Relaxed surfaces of As2ZrMg (P63mc)

Miller indices refer to the conventional cell with roughly a = 3.9 Å, c = 13.0 Å. A slab's termination, or an adsorbate's site, needn't be the most stable one. Unless it was free, the lattice is the bulk crystal's, which may come from another functional.

A (10-10) slab (16 As, 8 Mg and 8 Zr atoms), relaxed in r2SCAN:
32
Lattice="3.8574 0 0 0 12.935 0 0 0 29.4761" pbc="T T F"
As 1.929 9.657 7.638
Mg 0 11.34 8.689
Zr 0 8.203 8.753
As 1.929 0.098 9.543
As 1.929 6.442 9.699
Mg 0 4.979 10.935
Zr 0 1.321 10.95
As 0 9.663 10.959
As 1.929 3.129 11.774
Mg 1.929 11.409 11.831
Zr 1.929 7.999 11.945
As 0 6.457 13.143
As 0 12.869 13.119
Mg 1.929 4.836 14.103
Zr 1.929 1.625 14.205
As 1.929 9.669 14.226
As 0 3.201 15.25
Zr 0 8.093 15.271
Mg 0 11.303 15.373
As 1.929 12.924 16.333
As 1.929 6.401 16.357
Zr 0 1.531 17.531
Mg 0 4.942 17.645
As 0 9.597 17.702
As 1.929 3.195 18.517
Zr 1.929 7.789 18.526
Mg 1.929 11.447 18.541
As 0 12.909 19.777
As 0 6.565 19.933
Zr 1.929 1.736 20.723
Mg 1.929 4.873 20.787
As 0 3.189 21.838

A (10-10) slab with As2 beyond the crystal's formula (26 As, 12 Mg and 12 Zr atoms), relaxed in r2SCAN:
50
Lattice="7.7149 0 0 0 12.935 0 0 0 28.3626" pbc="T T F"
As 0 8.66 7.366
As 1.884 9.545 8.7
As 5.831 9.545 8.7
Mg 3.857 11.357 9.81
Zr 3.857 8.058 9.934
Mg 0 11.216 9.921
Zr 0 7.916 9.968
As 1.924 0.033 10.625
As 5.791 0.033 10.625
As 1.98 6.331 10.863
As 5.734 6.331 10.863
Zr 0 1.265 12.02
Zr 3.857 1.286 12.045
Mg 0 4.831 12.004
As 3.857 9.631 12.008
Mg 3.857 4.811 12.058
As 0 9.6 12.114
As 1.925 3.037 12.899
As 5.79 3.037 12.899
Mg 1.92 11.348 12.938
Mg 5.794 11.348 12.938
Zr 1.918 7.983 13.12
Zr 5.797 7.983 13.12
As 0 6.314 14.172
As 3.857 6.322 14.194
As 0 12.782 14.191
As 3.857 12.789 14.168
Zr 1.918 1.516 15.243
Zr 5.797 1.516 15.243
Mg 1.92 4.88 15.424
Mg 5.794 4.88 15.424
As 1.925 9.504 15.463
As 5.79 9.504 15.463
As 0 3.133 16.249
Zr 0 7.733 16.343
Zr 3.857 7.753 16.317
Mg 3.857 11.279 16.305
As 3.857 3.164 16.354
Mg 0 11.298 16.358
As 1.98 12.799 17.499
As 5.734 12.799 17.499
As 1.924 6.501 17.738
As 5.791 6.501 17.738
Zr 0 1.448 18.394
Zr 3.857 1.59 18.429
Mg 0 4.749 18.441
Mg 3.857 4.889 18.553
As 1.884 3.077 19.663
As 5.831 3.077 19.663
As 0 2.192 20.997

A (10-10) slab with As2 beyond the crystal's formula (14 As, 6 Mg and 6 Zr atoms), relaxed in r2SCAN:
26
Lattice="3.8574 0 0 0 12.935 0 0 0 28.3626" pbc="T T F"
As 0 8.563 7.378
As 1.929 9.545 8.652
Zr 0 7.747 9.937
Mg 0 11.328 9.958
As 1.929 0.02 10.683
As 1.929 6.152 10.822
As 0 9.516 11.949
Mg 0 4.695 12.023
Zr 0 1.228 12.122
As 1.929 2.973 13.001
Mg 1.929 11.246 12.97
Zr 1.929 7.903 13.08
As 0 6.223 14.134
As 0 12.69 14.229
Zr 1.929 1.435 15.283
Mg 1.929 4.779 15.393
As 1.929 9.44 15.362
Zr 0 7.696 16.241
Mg 0 11.162 16.34
As 0 3.048 16.414
As 1.929 12.62 17.54
As 1.929 6.488 17.68
Zr 0 1.279 18.426
Mg 0 4.86 18.404
As 1.929 3.078 19.71
As 0 2.095 20.985

A (10-10) slab with As2 beyond the crystal's formula (26 As, 12 Mg and 12 Zr atoms), relaxed in r2SCAN:
50
Lattice="3.8574 0 0 0 25.8701 0 0 0 26.1355" pbc="T T F"
As 1.929 9.388 7.54
As 1.929 22.862 7.635
Mg 0 11.046 8.288
As 0 13.774 8.288
Zr 0 21.396 8.722
Mg 0 24.515 8.69
Zr 0 8.055 8.846
As 1.929 0.303 9.575
As 1.929 12.859 9.62
As 1.929 19.626 9.634
As 1.929 6.389 9.841
Zr 0 14.709 10.843
Mg 0 18.165 10.77
As 0 9.719 10.914
Zr 0 1.467 11.017
As 0 22.804 10.971
Mg 0 4.998 11.083
As 1.929 16.344 11.675
As 1.929 3.209 11.922
Zr 1.929 21.141 11.909
Mg 1.929 24.489 11.865
Zr 1.929 8.054 11.978
Mg 1.929 11.35 11.979
As 0 13.062 12.852
As 0 19.503 13.021
As 0 0.024 13.135
As 0 6.519 13.255
Zr 1.929 14.642 14.078
Mg 1.929 4.843 14.169
Zr 1.929 1.609 14.313
As 1.929 9.831 14.306
Mg 1.929 18.063 14.276
As 1.929 22.642 14.355
As 0 16.312 15.038
Mg 0 11.69 15.126
Zr 0 8.221 15.211
Zr 0 20.877 15.189
As 0 3.267 15.345
Mg 0 24.38 15.265
As 1.929 13.091 16.295
As 1.929 6.431 16.493
As 1.929 25.839 16.488
As 1.929 19.638 16.596
Zr 0 14.84 17.246
Mg 0 17.952 17.396
Zr 0 1.652 17.459
As 0 7.387 17.793
Mg 0 4.668 17.92
As 1.929 16.253 18.387
As 1.929 3.036 18.717

A (10-10) slab with As6 beyond the crystal's formula (34 As, 14 Mg and 14 Zr atoms), relaxed in r2SCAN:
62
Lattice="3.8574 0 0 0 25.8701 0 0 0 29.4761" pbc="T T F"
As 1.929 9.597 7.633
As 0 18.287 8.501
As 0 2.795 8.562
Zr 0 8.127 8.73
Mg 0 11.236 8.702
As 1.929 1.166 8.871
As 1.929 19.438 9.487
As 1.929 6.373 9.641
As 1.929 12.888 9.597
Mg 0 4.855 10.723
As 0 22.52 10.779
Zr 0 1.668 11.034
As 0 9.534 10.972
Zr 0 14.058 11.016
Mg 0 17.486 11.06
Zr 1.929 21.006 11.782
Zr 1.929 7.86 11.941
Mg 1.929 11.25 11.891
As 1.929 15.847 11.851
Mg 1.929 24.11 11.874
As 1.929 3.196 12.044
As 0 19.286 12.934
As 0 25.702 12.915
As 0 6.31 13.11
As 0 12.711 13.205
Mg 1.929 17.699 14.069
As 1.929 22.46 14.136
Mg 1.929 4.733 14.232
Zr 1.929 1.442 14.255
As 1.929 9.532 14.261
Zr 1.929 14.382 14.329
Zr 0 20.843 15.095
Zr 0 7.927 15.241
As 0 16.037 15.212
Mg 0 24.177 15.159
As 0 3.012 15.308
Mg 0 11.203 15.453
As 1.929 6.253 16.4
As 1.929 19.232 16.362
As 1.929 25.674 16.373
As 1.929 12.849 16.514
As 0 22.579 17.36
Mg 0 17.717 17.493
Zr 0 1.34 17.566
Zr 0 14.608 17.61
Mg 0 4.75 17.681
As 0 9.398 17.703
Zr 1.929 21.016 18.292
Mg 1.929 11.076 18.43
As 1.929 3.013 18.557
Zr 1.929 7.603 18.574
As 1.929 16.135 18.585
Mg 1.929 24.187 18.757
As 0 13.097 19.932
As 0 25.702 19.864
As 0 6.398 19.968
As 0 20.374 20.445
Zr 1.929 1.586 20.785
Mg 1.929 4.707 20.837
As 1.929 21.991 20.821
As 1.929 11.978 20.954
As 0 3.054 21.891

A (10-10) slab with As6Mg4 beyond the crystal's formula (30 As, 16 Mg and 12 Zr atoms), relaxed in r2SCAN:
58
Lattice="7.7149 0 0 0 12.935 0 0 0 27.249" pbc="T T F"
As 0 5.541 7.473
Mg 3.862 11.436 8.071
Mg 7.711 11.445 8.074
As 1.929 0.105 8.386
As 5.786 0.122 8.376
As 1.909 6.336 8.612
As 5.804 6.34 8.608
Mg 3.863 4.832 9.69
As 0 9.509 9.682
As 3.857 9.499 9.676
Zr 0.003 1.322 9.91
Zr 3.855 1.292 9.927
Mg 7.706 4.768 10.03
As 1.959 3.044 10.689
As 5.757 3.031 10.724
Zr 1.916 7.992 10.764
Zr 5.798 7.987 10.774
Mg 1.935 11.256 10.787
Mg 5.78 11.255 10.781
As 3.856 6.383 11.923
As 0 6.4 12.023
As 3.86 12.783 12.028
As 7.712 12.793 12.009
Mg 1.953 4.788 12.993
Mg 5.76 4.776 12.99
Zr 1.926 1.555 13.139
As 1.928 9.61 13.11
As 5.788 9.602 13.094
Zr 5.789 1.519 13.156
As 0.001 3.142 14.139
Zr 0.003 8.023 14.11
Zr 3.855 7.987 14.093
As 3.856 3.134 14.155
Mg 3.883 11.243 14.259
Mg 7.69 11.255 14.256
As 1.931 6.326 15.24
As 5.784 6.315 15.221
As 1.929 12.867 15.226
As 5.787 12.851 15.326
Zr 0.012 1.525 16.485
Zr 3.845 1.52 16.475
Mg 3.864 4.787 16.468
Mg 7.709 4.788 16.462
As 3.887 9.498 16.525
As 7.684 9.512 16.56
Mg 1.937 11.235 17.219
Zr 1.926 7.79 17.339
Zr 5.789 7.76 17.322
As 1.929 3.042 17.567
As 5.787 3.031 17.573
Mg 5.781 11.299 17.559
As 0.02 12.804 18.637
As 3.839 12.808 18.641
As -0.001 6.573 18.863
As 3.858 6.59 18.873
Mg 1.933 4.977 19.175
Mg 5.782 4.969 19.178
As 1.928 12.008 19.776

A (10-10) slab with As8 beyond the crystal's formula (32 As, 12 Mg and 12 Zr atoms), relaxed in r2SCAN:
56
Lattice="7.7149 0 0 0 12.935 0 0 0 28.3626" pbc="T T F"
As 1.929 9.637 8.688
As 5.786 9.716 8.664
As 0.588 5.41 9.073
As 3.27 5.41 9.073
As 4.479 3.341 9.597
As 7.093 3.341 9.597
Zr 3.903 8.257 9.783
Zr 7.669 8.257 9.783
Mg 0.035 11.383 9.77
Mg 3.823 11.383 9.77
As 1.929 0.212 10.538
As 5.786 0.093 10.651
As 5.786 6.595 10.84
As 1.929 6.414 11.005
Zr 3.882 1.548 11.838
Zr 7.69 1.548 11.838
As 0.021 9.735 12.03
As 3.836 9.735 12.03
Mg 4.011 4.869 12.056
Mg 7.561 4.869 12.056
As 1.929 3.231 12.906
Mg 1.929 11.565 12.858
Mg 5.786 11.469 12.967
As 5.786 3.174 13.091
Zr 5.786 8.099 13.08
Zr 1.929 8.236 13.255
As 0.019 0.061 14.133
As 3.839 0.061 14.133
As 0.019 6.529 14.23
As 3.839 6.529 14.23
Zr 1.929 1.768 15.107
Zr 5.786 1.631 15.282
As 5.786 9.642 15.271
Mg 5.786 5.001 15.395
Mg 1.929 5.098 15.505
As 1.929 9.699 15.457
As 0.021 3.267 16.333
As 3.836 3.267 16.333
Mg 4.011 11.336 16.306
Mg 7.561 11.336 16.306
Zr 3.882 8.015 16.524
Zr 7.69 8.015 16.524
As 1.929 12.881 17.358
As 5.786 0.128 17.523
As 5.786 6.561 17.711
As 1.929 6.68 17.824
Zr 3.903 1.79 18.58
Zr 7.669 1.79 18.58
Mg 0.035 4.915 18.592
Mg 3.823 4.915 18.592
As 4.479 9.808 18.765
As 7.093 9.808 18.765
As 0.588 11.878 19.29
As 3.27 11.878 19.29
As 1.929 3.17 19.674
As 5.786 3.249 19.699
